Relaxed point defects in LiSiAlC2 (P21/c)

Each is one defect in a periodic cell, named by the atoms that it adds and removes. Nearby atoms may have rearranged, and its site needn't be the most stable one. Unless it was free, the lattice is the bulk crystal's, which may come from another functional.

Si in place of one Li atom (Al16C32Li15Si17, charge +3), loosely relaxed in r2SCAN:
80
Lattice="-5.7998 -6.5648 5.5903 5.7998 -6.5648 -5.5903 5.8211 -6.5648 5.652" pbc="T T T"
Si 3.708 -7.385 -3.226
C 4.444 -5.816 -2.47
Al 7.712 -8.973 -2.357
C 4.097 -8.926 -2.251
Li 5.857 -10.639 -1.349
Li 5.754 -7.504 -1.324
Al 3.841 -12.325 -0.494
C 1.68 -12.232 -0.532
C 7.394 -12.22 -0.473
Al 3.866 -5.757 -0.531
C 1.681 -5.645 -0.53
Al 9.692 -12.323 -0.38
C 1.661 -9.107 -0.362
C 7.498 -9.051 -0.389
Si 3.722 -8.994 -0.427
C 1.702 -2.502 -0.349
C 4.062 -10.6 0.439
Si 2.056 -10.715 0.486
Si 7.823 -10.673 0.466
Al 1.95 -7.354 0.5
C 4.129 -7.441 0.524
Si 2.077 -4.106 0.5
Li 5.876 -12.289 1.114
Li -0.102 -9.045 1.313
Li 5.867 -8.769 1.287
Li -0.101 -2.413 1.319
Li 0.052 -5.751 1.617
Si 0.187 -12.359 2.16
Si 4.161 -13.981 2.337
C 1.413 -10.888 2.276
Al -2.018 -10.657 2.345
C 7.371 -10.729 2.323
Si -2.056 -7.421 2.331
C 1.677 -4.166 2.316
Al -1.93 -4.055 2.333
C 1.385 -13.752 2.429
Al 4.305 -10.623 2.356
Si 3.729 -7.397 2.37
C 1.719 -7.318 2.441
C 7.52 -13.846 2.478
C 4.154 -12.383 3.211
C -1.707 -5.815 3.168
Al 7.752 -15.629 3.335
C 4.107 -15.472 3.34
Si 2.235 -12.296 3.33
Si 7.411 -12.254 3.316
Al 1.932 -9.117 3.256
C -1.706 -8.963 3.318
C 4.109 -8.968 3.338
Al 7.728 -9.019 3.341
C 4.104 -5.814 3.258
Si 2.063 -5.713 3.315
Li 0.009 -7.386 4.084
Li 5.808 -7.284 4.146
Li 5.875 -17.289 4.355
Li 5.795 -14.212 4.449
Li 0.054 -10.639 4.393
Li 5.851 -10.418 4.633
C 1.783 -12.21 5.107
Si -2.06 -9.002 5.141
Si 3.706 -15.549 5.183
Al 3.976 -12.321 5.211
C 1.719 -9.108 5.224
Si 3.732 -8.986 5.178
C -1.702 -10.601 5.998
C 4.167 -10.559 6.046
C 4.02 -17.138 6.05
Al 2.001 -13.876 6.09
Si 2.124 -10.696 6.092
C -1.635 -7.448 6.124
Al 1.942 -7.352 6.091
Al -3.85 -7.324 6.113
C 4.197 -14.038 6.16
C 4.109 -7.452 6.183
Li 0.084 -9.244 6.827
Li 0.015 -12.302 7.119
C 1.666 -10.734 7.903
C 1.698 -13.87 8.02
Al -1.947 -10.642 7.961
Si 2.072 -12.275 8.868

Si in place of one Li atom (Al16C32Li15Si17, charge +2, atomic moments summing to 0.5 μB), loosely relaxed in r2SCAN:
80
Lattice="-5.7998 -6.5648 5.5903 5.7998 -6.5648 -5.5903 5.8211 -6.5648 5.652" pbc="T T T"
Si 3.707 -7.374 -3.217
Al 7.707 -8.968 -2.354
C 4.459 -5.821 -2.447
C 4.095 -8.925 -2.249
Li 5.772 -7.435 -1.387
Li 5.867 -10.629 -1.335
C 1.736 -12.227 -0.55
Al 3.859 -12.322 -0.504
C 7.37 -12.218 -0.46
Al 3.875 -5.76 -0.524
C 1.677 -5.644 -0.52
C 1.665 -9.102 -0.358
C 7.483 -9.055 -0.388
Si 3.735 -8.986 -0.425
C 1.707 -2.506 -0.351
Al 9.76 -12.331 -0.337
C 4.085 -10.592 0.436
Si 2.071 -10.711 0.477
Si 7.832 -10.676 0.471
Al 1.954 -7.351 0.509
C 4.127 -7.439 0.54
Si 2.078 -4.106 0.506
Li 5.868 -12.265 1.158
Li -0.103 -9.076 1.287
Li 5.841 -8.833 1.29
Li -0.102 -2.372 1.312
Li 0.058 -5.747 1.617
Si 0.164 -12.345 2.014
Si 4.109 -13.977 2.34
C 1.478 -10.867 2.285
C 7.4 -10.728 2.332
Si -2.042 -7.423 2.325
C 1.684 -4.168 2.326
Al -1.922 -4.051 2.327
C 1.413 -13.762 2.424
Al -2.012 -10.672 2.353
Al 4.174 -10.629 2.365
Si 3.729 -7.393 2.385
C 7.515 -13.845 2.491
C 1.727 -7.31 2.453
C 4.139 -12.387 3.222
C -1.68 -5.815 3.151
Al 7.759 -15.627 3.34
C 4.107 -15.476 3.341
Si 2.195 -12.305 3.327
Si 7.424 -12.25 3.324
Al 1.921 -9.11 3.264
C -1.696 -8.964 3.319
C 4.109 -8.961 3.35
Al 7.747 -9.022 3.341
C 4.116 -5.812 3.285
Si 2.066 -5.71 3.342
Li 0.013 -7.386 4.101
Li 5.823 -7.307 4.119
Li 5.897 -17.301 4.337
Li 5.788 -14.188 4.429
Li 0.066 -10.688 4.35
Li 5.835 -10.42 4.602
C 1.764 -12.219 5.115
Si -2.052 -9.002 5.144
Si 3.694 -15.547 5.179
Al 3.953 -12.325 5.208
C 1.689 -9.115 5.225
Si 3.709 -8.992 5.183
C -1.703 -10.601 6.008
C 4.153 -10.564 6.041
C 3.997 -17.124 6.053
Al 1.98 -13.889 6.094
Si 2.103 -10.698 6.092
C -1.623 -7.448 6.123
Al 1.943 -7.351 6.099
Al -3.843 -7.32 6.105
C 4.194 -14.041 6.155
C 4.059 -7.482 6.191
Li 0.06 -9.225 6.824
Li 0.017 -12.305 7.123
C 1.671 -10.736 7.907
C 1.708 -13.87 8.026
Al -1.95 -10.644 7.971
Si 2.098 -12.276 8.867

Si in place of one Al atom (Al39C80Li40Si41, charge +1), relaxed in r2SCAN:
200
Lattice="0 -13.1296 0 -5.8317 -6.5648 -11.2732 11.6102 -6.5648 -5.5595" pbc="T T T"
Li 5.734 -15.595 -15.554
Li 5.737 -22.153 -15.5
Li 5.776 -18.856 -15.341
Li 5.792 -12.322 -15.339
C 1.634 -17.314 -14.568
C 1.636 -10.75 -14.572
Al 3.832 -23.768 -14.513
Si 3.72 -20.545 -14.506
Al 3.842 -17.201 -14.506
Si 3.725 -13.98 -14.503
C 1.679 -20.441 -14.446
C 1.681 -13.876 -14.441
Al 1.91 -22.187 -13.58
C 4.085 -18.95 -13.645
Si 2.035 -18.847 -13.582
Al 1.913 -15.622 -13.575
C 4.089 -12.382 -13.645
Si 2.035 -12.28 -13.582
C 4.129 -22.078 -13.519
C 4.129 -15.511 -13.515
Li -0.049 -20.511 -12.756
Li -0.04 -13.938 -12.771
Li 5.734 -20.556 -12.726
Li 5.753 -13.945 -12.736
Li 0.021 -17.237 -12.559
Li 5.799 -10.641 -12.553
Li 5.816 -17.236 -12.522
Li 0.015 -10.661 -12.546
C -4.162 -18.775 -11.754
C 1.643 -18.798 -11.757
C -4.163 -12.24 -11.768
C 1.644 -12.228 -11.758
C 7.524 -22.233 -11.698
Si 3.729 -22.13 -11.694
Al -1.946 -18.902 -11.717
Al 3.857 -18.906 -11.699
C 7.46 -18.803 -11.725
C -4.116 -15.66 -11.661
Si -2.065 -15.557 -11.73
Si 3.733 -15.563 -11.691
Al -1.945 -12.337 -11.723
Al 3.858 -12.339 -11.699
C 7.456 -12.227 -11.727
Si -2.072 -8.997 -11.711
C 1.687 -15.667 -11.628
C 7.495 -15.669 -11.605
C -4.121 -9.103 -11.642
C 1.689 -9.104 -11.635
C -1.713 -17.15 -10.86
C -1.715 -10.595 -10.854
Al 1.925 -20.49 -10.768
Al 7.737 -20.49 -10.752
Si 2.046 -17.267 -10.77
Si -3.747 -17.234 -10.789
C 4.088 -17.161 -10.83
Al -3.885 -13.934 -10.784
Al 1.928 -13.918 -10.766
Si -3.761 -10.705 -10.792
Si 2.045 -10.698 -10.772
Si 7.861 -10.702 -10.763
C 4.094 -10.594 -10.83
Al -3.886 -7.351 -10.786
C 4.139 -20.599 -10.707
Si 7.852 -17.264 -10.742
C -1.662 -14.03 -10.737
C 4.132 -14.03 -10.703
Al 7.728 -13.923 -10.738
C -1.669 -7.464 -10.728
Li 0.004 -15.599 -10.001
Li 5.764 -15.597 -9.922
Li -0.036 -9.035 -9.944
Li 5.734 -9.038 -9.893
Li 0.05 -18.912 -9.742
Li 5.822 -18.883 -9.709
Li 0.045 -12.294 -9.749
Li 5.818 -12.312 -9.712
C -4.156 -10.785 -8.969
C 1.637 -17.314 -8.945
C 7.454 -17.315 -8.921
C -4.119 -17.225 -8.922
Al -1.883 -17.217 -8.922
Al 3.864 -17.202 -8.884
Al 9.671 -17.203 -8.855
Si -2.02 -13.971 -8.925
Si 3.738 -13.982 -8.879
Si 9.546 -13.98 -8.851
C 1.648 -10.749 -8.947
C 7.46 -10.733 -8.943
Al -1.942 -10.646 -8.911
Al 3.856 -10.643 -8.884
Al 9.677 -10.635 -8.858
Si -2.065 -7.416 -8.908
Si 3.737 -7.414 -8.881
C 7.507 -20.45 -8.808
Si 9.552 -20.548 -8.85
C -4.084 -13.973 -8.806
C 1.681 -13.878 -8.819
C 7.498 -13.873 -8.795
C -4.112 -7.289 -8.844
C 1.693 -7.312 -8.822
C 9.902 -18.952 -7.994
C 4.091 -18.947 -8.02
Si 2.05 -18.846 -7.958
Si -3.783 -15.626 -7.976
C -1.71 -12.394 -8.048
C 4.089 -12.387 -8.018
C 9.9 -12.38 -7.996
Si -3.753 -12.31 -7.973
Si 2.047 -12.281 -7.959
Al -3.887 -9.062 -7.989
Al 1.93 -9.058 -7.956
C -1.71 -5.819 -8.045
Si -3.743 -5.702 -7.973
Si 7.855 -18.848 -7.94
Al 1.93 -15.624 -7.95
Al 7.734 -15.621 -7.928
C -1.741 -15.518 -7.924
C 4.131 -15.512 -7.889
C 9.947 -15.51 -7.865
Si 7.854 -12.273 -7.944
Al 7.736 -9.057 -7.927
C -1.679 -8.95 -7.926
C 4.138 -8.948 -7.895
C 9.952 -8.948 -7.863
Li 0.012 -13.903 -7.104
Li 5.77 -13.943 -7.112
Li -0.026 -7.399 -7.13
Li 5.765 -7.384 -7.1
Li 0.071 -17.271 -6.892
Li 5.83 -17.228 -6.895
Li 5.822 -10.66 -6.884
Li 0.036 -10.649 -6.913
Al 9.671 -18.904 -6.05
C 7.46 -18.797 -6.114
Si -2.016 -15.561 -6.081
Si 3.741 -15.561 -6.064
Al -1.931 -12.336 -6.1
Al 3.862 -12.343 -6.072
Al 9.668 -12.339 -6.052
C 1.644 -12.233 -6.133
C 7.46 -12.224 -6.116
Si -2.07 -9 -6.103
Si 3.74 -8.998 -6.069
Al -1.925 -5.783 -6.099
Al 3.864 -5.773 -6.073
C 1.65 -5.662 -6.132
C 1.685 -15.666 -6.001
C 7.505 -15.666 -5.982
Si 9.552 -15.562 -6.041
C 1.692 -9.103 -6.009
C 7.505 -9.101 -5.982
Si 9.551 -8.999 -6.041
C 4.093 -17.157 -5.204
C 9.911 -17.159 -5.182
C -1.711 -10.593 -5.24
C 4.093 -10.596 -5.209
C 9.91 -10.596 -5.179
C -1.705 -4.03 -5.244
Si 7.858 -17.264 -5.126
C -1.659 -14.032 -5.114
C 4.135 -14.032 -5.074
C 9.955 -14.029 -5.056
Al 1.933 -13.92 -5.128
Al 7.735 -13.918 -5.121
Si 2.05 -10.7 -5.144
Si 7.86 -10.697 -5.121
C -1.667 -7.472 -5.114
C 4.14 -7.466 -5.083
C 9.953 -7.466 -5.055
Al 1.93 -7.356 -5.142
Al 7.739 -7.356 -5.115
Si 2.054 -4.132 -5.137
Li -0.004 -15.595 -4.286
Li 5.774 -15.593 -4.295
Li -0.036 -9.03 -4.322
Li 5.773 -9.031 -4.295
Li 0.039 -12.304 -4.089
Li 5.834 -12.312 -4.081
Li 0.04 -5.759 -4.088
Li 5.835 -5.746 -4.082
C 1.655 -10.749 -3.317
Al 3.869 -10.638 -3.263
Si 3.748 -7.413 -3.259
C 1.656 -4.183 -3.31
Al 3.871 -4.071 -3.257
Si 3.747 -13.978 -3.247
C 1.699 -13.873 -3.178
C 1.7 -7.31 -3.195
C 4.101 -12.38 -2.389
C 4.104 -5.819 -2.395
C 4.149 -15.51 -2.263
Si 2.059 -12.273 -2.318
Al 1.934 -9.055 -2.333
C 4.154 -8.945 -2.275
Si 2.061 -5.72 -2.327
Al 1.941 -2.492 -2.314
Li -0.037 -13.952 -1.51
Li -0.036 -7.385 -1.51
Li 0.029 -10.656 -1.288
Li 0.031 -4.099 -1.296

Al in place of one Si atom (Al41C80Li40Si39, charge -1), relaxed in r2SCAN:
200
Lattice="0 -13.1296 0 -5.8317 -6.5648 -11.2732 11.6102 -6.5648 -5.5595" pbc="T T T"
Li 5.781 -22.186 -15.51
Li 5.788 -15.557 -15.498
Li 5.826 -12.306 -15.355
Li 5.815 -18.878 -15.306
C 1.631 -17.313 -14.555
C 1.625 -10.748 -14.551
Al 3.858 -23.767 -14.49
Si 3.723 -20.544 -14.489
Al 3.851 -17.199 -14.495
Si 3.722 -13.976 -14.486
C 1.673 -20.439 -14.429
C 1.669 -13.874 -14.424
Al 1.906 -22.185 -13.563
C 4.077 -18.947 -13.631
Si 2.031 -18.844 -13.571
Al 1.905 -15.623 -13.563
C 4.066 -12.382 -13.625
Si 2.028 -12.278 -13.563
C 4.112 -22.074 -13.499
C 4.112 -15.51 -13.5
Li -0.074 -20.506 -12.737
Li 5.75 -20.51 -12.709
Li 5.77 -13.979 -12.714
Li -0.066 -13.947 -12.749
Li -0.009 -17.233 -12.524
Li 5.814 -17.232 -12.492
Li -0.004 -10.659 -12.53
Li 5.828 -10.648 -12.464
C -4.189 -18.787 -11.789
C -4.181 -12.229 -11.79
Si 3.718 -22.125 -11.678
Al -1.982 -18.898 -11.715
Al 3.844 -18.904 -11.686
C 1.638 -18.793 -11.749
C 7.442 -18.795 -11.714
C -4.142 -15.644 -11.693
Si -2.101 -15.558 -11.726
Si 3.719 -15.563 -11.678
Al -1.973 -12.338 -11.725
Al 3.857 -12.341 -11.681
C 1.624 -12.228 -11.741
C -4.141 -9.113 -11.678
Si -2.099 -8.995 -11.719
C 7.479 -22.233 -11.582
C 1.671 -15.669 -11.619
C 7.476 -15.669 -11.585
C 7.386 -12.23 -11.603
C 1.67 -9.099 -11.617
C -1.745 -17.15 -10.861
C -1.741 -10.592 -10.857
Al 1.901 -20.482 -10.755
Si 2.028 -17.264 -10.76
Si -3.804 -17.233 -10.808
C 4.081 -17.159 -10.821
Al -3.908 -13.917 -10.793
Al 1.903 -13.923 -10.751
Si -3.786 -10.699 -10.799
Si 2.027 -10.696 -10.757
C 4.069 -10.592 -10.819
Al -3.911 -7.368 -10.804
C 4.124 -20.595 -10.696
Al 7.72 -20.487 -10.72
Si 7.842 -17.261 -10.727
C -1.701 -14.029 -10.731
C 4.113 -14.034 -10.692
Al 7.706 -13.925 -10.696
Si 7.823 -10.702 -10.695
C -1.703 -7.463 -10.732
Li -0.093 -15.625 -9.934
Li 5.752 -15.603 -9.902
Li -0.091 -9.009 -9.931
Li 5.756 -9.024 -9.894
Li -0.036 -18.889 -9.672
Li 5.818 -18.876 -9.688
Li -0.005 -12.317 -9.723
Li 5.852 -12.309 -9.711
C -4.234 -17.23 -9.028
C -4.178 -10.765 -8.973
C 1.647 -17.313 -8.938
C 7.449 -17.312 -8.9
Al -2.024 -17.223 -8.909
Al 3.848 -17.201 -8.877
Si -2.094 -13.985 -8.904
Si 3.727 -13.978 -8.87
C 1.635 -10.748 -8.932
C 7.45 -10.731 -8.865
Al -1.969 -10.64 -8.91
Al 3.851 -10.641 -8.875
C -4.175 -7.398 -8.892
Si -2.139 -7.398 -8.896
Si 3.727 -7.416 -8.873
Si 9.541 -20.543 -8.84
C 7.492 -20.438 -8.774
Al 9.661 -17.201 -8.846
Si 9.534 -13.981 -8.832
C -4.138 -13.869 -8.844
C 1.678 -13.876 -8.806
Al 9.654 -10.634 -8.836
C 1.689 -7.311 -8.812
C 7.493 -13.882 -8.748
C 4.09 -18.949 -8.014
C 9.895 -18.946 -7.979
Si 2.039 -18.845 -7.955
Al -3.914 -15.616 -7.981
C -1.728 -12.388 -8.043
C 4.084 -12.385 -8.011
C 9.893 -12.383 -7.974
Si -3.776 -12.283 -7.984
Al -3.901 -9.077 -7.982
C -1.666 -5.824 -8.044
Al -3.874 -5.715 -7.973
Si 7.849 -18.843 -7.914
Al 1.908 -15.624 -7.945
Al 7.729 -15.626 -7.899
C -1.697 -15.519 -7.919
C 4.131 -15.51 -7.886
Si 2.034 -12.28 -7.948
Si 7.848 -12.278 -7.903
Al 1.908 -9.055 -7.945
Al 7.731 -9.045 -7.892
C -1.696 -8.948 -7.917
C 4.132 -8.947 -7.887
C 9.942 -15.515 -7.847
C 9.943 -8.94 -7.845
Li -0.101 -7.325 -7.177
Li -0.069 -13.96 -7.133
Li 5.766 -13.95 -7.1
Li 5.757 -7.375 -7.092
Li -0.037 -17.283 -6.954
Li 5.824 -17.231 -6.877
Li -0.003 -10.653 -6.919
Li 5.835 -10.66 -6.889
C 7.456 -18.792 -6.091
Si -2.093 -15.574 -6.093
Si 3.736 -15.56 -6.063
Al -1.959 -12.341 -6.097
Al 3.86 -12.339 -6.068
C 1.644 -12.229 -6.126
C 7.457 -12.228 -6.082
Si -2.086 -8.991 -6.095
Si 3.737 -8.999 -6.065
Al -2.018 -5.773 -6.112
Al 3.855 -5.772 -6.069
C 1.653 -5.663 -6.135
Al 9.67 -18.902 -6.033
C 1.69 -15.664 -6.002
C 7.498 -15.668 -5.957
Si 9.55 -15.562 -6.021
Al 9.673 -12.339 -6.029
C 1.695 -9.104 -6.002
C 7.501 -9.096 -5.953
Si 9.553 -8.995 -6.019
C 4.095 -17.156 -5.206
C 9.897 -17.159 -5.164
C -1.725 -10.592 -5.233
C 4.096 -10.594 -5.203
C 9.905 -10.593 -5.165
Si 2.041 -4.132 -5.15
C -1.728 -4.032 -5.223
Si 7.858 -17.263 -5.098
C -1.683 -14.034 -5.106
C 4.136 -14.029 -5.076
Al 1.921 -13.92 -5.138
Al 7.735 -13.92 -5.098
Si 2.046 -10.699 -5.144
Si 7.858 -10.695 -5.102
C -1.69 -7.465 -5.1
C 4.141 -7.465 -5.083
Al 1.915 -7.354 -5.149
Al 7.735 -7.351 -5.094
C 9.947 -14.031 -5.038
C 9.943 -7.461 -5.037
Li -0.059 -15.608 -4.34
Li 5.765 -15.594 -4.281
Li -0.057 -9.023 -4.338
Li 5.767 -9.027 -4.282
Li 0.016 -12.311 -4.111
Li 5.834 -12.312 -4.072
Li -0.013 -5.744 -4.138
Li 5.832 -5.746 -4.068
Si 3.739 -13.977 -3.252
C 1.65 -10.748 -3.326
Al 3.864 -10.638 -3.259
Si 3.74 -7.411 -3.262
C 1.648 -4.185 -3.33
Al 3.861 -4.072 -3.262
C 1.694 -13.874 -3.195
C 1.692 -7.306 -3.209
C 4.095 -12.382 -2.39
Al 1.926 -9.05 -2.351
C 4.093 -5.817 -2.397
C 4.138 -15.511 -2.27
Si 2.046 -12.277 -2.334
C 4.142 -8.942 -2.275
Si 2.043 -5.715 -2.342
Al 1.923 -2.496 -2.341
Li -0.035 -13.946 -1.514
Li -0.029 -7.39 -1.507
Li 0.024 -10.654 -1.308
Li 0.027 -4.092 -1.293
